Relaxed surfaces of AlHf2ScAg2Se8 (P2221)

Miller indices refer to the conventional cell with roughly a = 7.9 Å, b = 7.9 Å, c = 11.1 Å. A slab's termination, or an adsorbate's site, needn't be the most stable one. Unless it was free, the lattice is the bulk crystal's, which may come from another functional.

A (001) slab (8 Ag, 4 Al, 8 Hf, 4 Sc and 32 Se atoms), relaxed in r2SCAN with the first 26 atoms held:
56
Lattice="7.9047 0 0 0 15.6617 0 0 0 26.0649" pbc="T T F"
Se 4.106 1.906 11.59
Se 7.668 1.911 11.622
Se 4.106 9.737 11.59
Se 7.668 9.741 11.622
Al 5.918 0 11.679
Hf 5.926 3.915 11.679
Se 7.668 5.92 11.735
Al 5.918 7.831 11.679
Hf 5.926 11.746 11.679
Se 7.668 13.751 11.735
Se 4.106 5.925 11.768
Se 4.106 13.756 11.768
Ag 1.936 1.875 13.032
Ag 1.936 9.706 13.032
Se 5.902 7.696 14.233
Se 5.902 15.527 14.233
Se 5.892 4.029 14.364
Sc 0 5.881 14.445
Hf 3.952 5.882 14.445
Se 5.892 11.86 14.364
Sc 0 13.712 14.445
Hf 3.952 13.713 14.445
Se 2.013 4.029 14.526
Se 2.013 11.86 14.526
Se 2.002 7.696 14.657
Se 2.002 15.527 14.657
Se 2.011 0.037 8.387
Ag 5.618 5.818 8.502
Se 2.009 11.641 8.55
Se 2.032 8.094 8.642
Se 2.037 3.558 8.746
Se 5.893 3.44 8.817
Se 5.903 8.181 8.928
Sc 0.122 1.735 9.049
Se 5.886 11.665 9.022
Hf 3.821 1.714 9.079
Sc 0.126 9.896 9.051
Hf 3.809 9.91 9.084
Se 5.901 15.658 9.12
Ag 1.977 5.856 10.039
Ag 1.948 13.759 10.158
Ag 5.487 9.67 16.013
Ag 5.624 1.85 16.078
Al 1.646 0.566 16.971
Hf 2.083 4.005 17.049
Se 4.088 5.589 17.016
Al 1.502 8.219 16.964
Hf 2.035 11.585 17.049
Se 3.869 13.489 17.113
Se 0.044 2.255 17.349
Se 0.355 6.074 17.332
Se 7.863 10.052 17.313
Ag 6.278 13.635 17.252
Se 0.738 13.927 17.609
Se 3.528 1.839 17.683
Se 3.451 9.501 17.702

A (010) slab (8 Ag, 4 Al, 8 Hf, 4 Sc and 32 Se atoms), relaxed in r2SCAN:
56
Lattice="7.9047 0 0 0 11.0649 0 0 0 30.6617" pbc="T T F"
Se 2.017 2.729 7.43
Se 5.878 2.86 7.547
Al 1.997 4.811 8.352
Hf 4.122 2.519 9.279
Sc 7.772 2.54 9.266
Se 7.654 10.974 9.278
Ag 5.93 6.999 9.381
Se 3.88 5.425 9.528
Se 0.12 5.485 9.49
Se 3.969 11.036 9.526
Ag 1.72 10.933 10.931
Se 5.926 2.61 11.23
Se 2.001 2.933 11.176
Hf 5.992 11.007 11.202
Se 2.035 8.215 11.502
Hf 1.964 5.54 11.62
Se 5.912 8.338 11.556
Ag 1.954 1.427 13.358
Ag 5.946 4.101 13.366
Sc 0.033 8.351 13.387
Hf 3.928 8.377 13.395
Se 4.141 11.005 13.409
Se 7.655 11.032 13.396
Se 0.171 5.613 13.485
Se 3.828 5.64 13.466
Se 2.013 8.092 15.212
Se 5.916 8.499 15.198
Al 5.901 11.055 15.287
Se 5.892 2.56 15.45
Al 2.003 5.522 15.375
Se 1.989 2.967 15.463
Se 4.077 0.108 17.195
Se 7.734 0.08 17.177
Hf 3.977 2.845 17.267
Sc 7.872 2.819 17.275
Se 0.25 5.5 17.266
Se 3.763 5.472 17.253
Ag 5.951 6.959 17.304
Ag 1.959 9.634 17.295
Hf 5.94 0.008 19.042
Se 1.993 2.806 19.106
Se 5.87 2.682 19.159
Se 1.978 8.143 19.431
Hf 1.913 5.475 19.46
Se 5.904 8.466 19.486
Ag 6.184 5.401 19.731
Se 3.936 5.504 21.136
Se 4.025 10.958 21.134
Se 7.785 11.018 21.172
Ag 1.975 1.466 21.28
Se 0.251 5.442 21.383
Sc 0.133 8.072 21.396
Hf 3.783 8.051 21.383
Al 5.908 10.344 22.31
Se 2.027 8.392 23.115
Se 5.887 8.261 23.231

A (111) slab (12 Ag, 6 Al, 12 Hf, 6 Sc and 48 Se atoms), relaxed in r2SCAN with the first 35 atoms held:
84
Lattice="11.1269 0 0 5.5112 12.3847 0 0 0 29.9006" pbc="T T F"
Se 6.688 3.133 12.223
Se 15.062 9.428 12.343
Al 4.1 3.127 12.36
Al 12.434 9.313 12.373
Se 1.471 3.171 12.47
Se 9.846 9.206 12.46
Ag 5.456 7.443 13.079
Se 12.54 11.633 13.445
Se 3.994 5.371 13.583
Hf 12.459 5.598 13.604
Se 9.776 5.693 13.597
Hf 15.202 11.785 13.615
Se 6.757 11.836 13.695
Ag 8.207 3.695 14.244
Se 3.999 2.015 14.699
Se 12.38 8.052 14.682
Se 9.769 1.729 14.941
Hf 1.35 1.875 14.85
Hf 9.673 8.066 14.854
Se 7.024 8.027 15.056
Ag 5.567 0.079 15.409
Se 12.533 4.321 15.963
Sc 4.139 4.348 16.09
Sc 6.884 10.536 16.099
Se 15.31 10.778 16.087
Se 9.617 10.418 16.153
Se 6.839 4.483 16.291
Ag 13.943 8.665 16.675
Se 1.177 0.634 17.193
Al 9.715 0.628 17.33
Al 6.923 6.814 17.344
Se 9.551 6.929 17.313
Se 7.087 0.672 17.441
Se 4.335 6.707 17.43
Ag 11.071 4.944 18.049
Se 6.528 5.684 7.636
Se 2.031 1.645 7.972
Se 4.233 8.624 8.126
Se 6.634 1.897 8.614
Se 9.307 8 8.559
Hf 6.756 7.881 8.885
Hf 4.091 2.118 9.17
Ag 9.98 10.226 9.588
Se 6.64 10.525 9.567
Hf 7.056 4.315 9.747
Ag 3.325 6.92 9.73
Ag 11.706 2.544 9.909
Se 9.594 4.326 9.925
Hf 15.24 10.423 10.006
Se 12.544 10.566 10.045
Se 4.176 4.429 10.144
Sc 9.7 6.767 10.896
Se 9.736 0.506 11.122
Sc 7.017 0.691 11.079
Se 6.994 6.689 11.127
Se 4.222 0.748 11.302
Se 12.397 7.003 11.302
Ag 8.115 11.03 11.591
Se 9.579 2.906 18.47
Se 6.98 9.183 18.499
Hf 9.568 9.267 18.483
Hf 6.864 3.15 18.587
Se 4.257 3.196 18.583
Se 12.321 9.48 18.577
Ag 4.335 9.212 19.208
Ag 2.507 1.404 19.251
Se 6.845 5.612 19.697
Se 15.247 11.896 19.699
Se 9.795 11.709 19.828
Hf 12.686 11.961 19.816
Se 12.622 5.589 19.954
Hf 4.133 5.492 20.186
Sc 12.716 8.141 20.759
Sc 9.827 2.073 20.936
Se 7.08 1.881 21.011
Se 9.888 8.055 21.028
Ag 8.95 5.301 21.062
Se 1.2 1.46 21.412
Se 4.064 7.815 21.364
Al 10.428 10.246 21.481
Al 12.621 3.793 21.71
Se 12.583 10.518 22.217
Se 3.769 4.171 22.325
Se 10.395 4.055 22.657

A (001) slab (8 Ag, 4 Al, 8 Hf, 4 Sc and 32 Se atoms), relaxed in r2SCAN:
56
Lattice="7.8309 0 0 0 15.8094 0 0 0 26.2433" pbc="T T F"
Se 6.082 12.307 7.133
Se 5.643 15.687 7.286
Se 1.782 15.361 7.481
Se 2.377 11.653 7.701
Hf 3.892 13.721 7.89
Al 7.428 14.183 7.87
Ag 5.884 1.43 9.233
Ag 5.975 10.827 9.186
Se 0.207 5.913 10.047
Sc 1.817 0.102 10.237
Hf 1.991 11.623 10.218
Se 0.187 13.714 10.194
Se 3.769 5.852 10.252
Se 3.661 2.105 10.398
Se 3.668 13.821 10.415
Se 0.098 2.136 10.546
Se 3.913 9.744 10.487
Se 0.149 9.759 10.509
Sc 2.008 7.721 10.599
Hf 1.929 4.148 10.713
Ag 5.939 13.865 11.631
Ag 6.002 5.931 11.712
Se 1.836 0.193 12.983
Se 5.896 0.208 13.047
Se 1.958 11.658 12.981
Se 5.954 11.66 13.011
Hf 3.888 1.919 13.087
Al 7.768 1.97 13.127
Al 0.063 9.874 13.116
Se 1.877 3.756 13.232
Se 1.934 8.113 13.196
Hf 3.943 9.824 13.156
Se 5.872 3.753 13.262
Se 5.995 8.098 13.26
Ag 1.829 13.835 14.531
Ag 1.891 5.96 14.612
Hf 5.902 12.053 15.531
Sc 5.823 15.626 15.645
Se 7.682 1.854 15.735
Se 7.733 10.041 15.698
Se 3.918 1.839 15.756
Se 4.163 5.917 15.828
Se 4.17 10.009 15.846
Hf 5.84 3.718 16.026
Se 7.644 5.809 16.05
Sc 6.014 8.007 16.006
Se 4.062 13.756 15.992
Se 7.624 13.818 16.196
Ag 1.947 9.335 17.011
Ag 1.856 2.922 17.057
Hf 3.939 5.816 18.353
Al 0.403 6.278 18.373
Se 5.454 3.749 18.542
Se 6.049 7.457 18.762
Se 2.188 7.782 18.958
Se 1.749 4.402 19.11
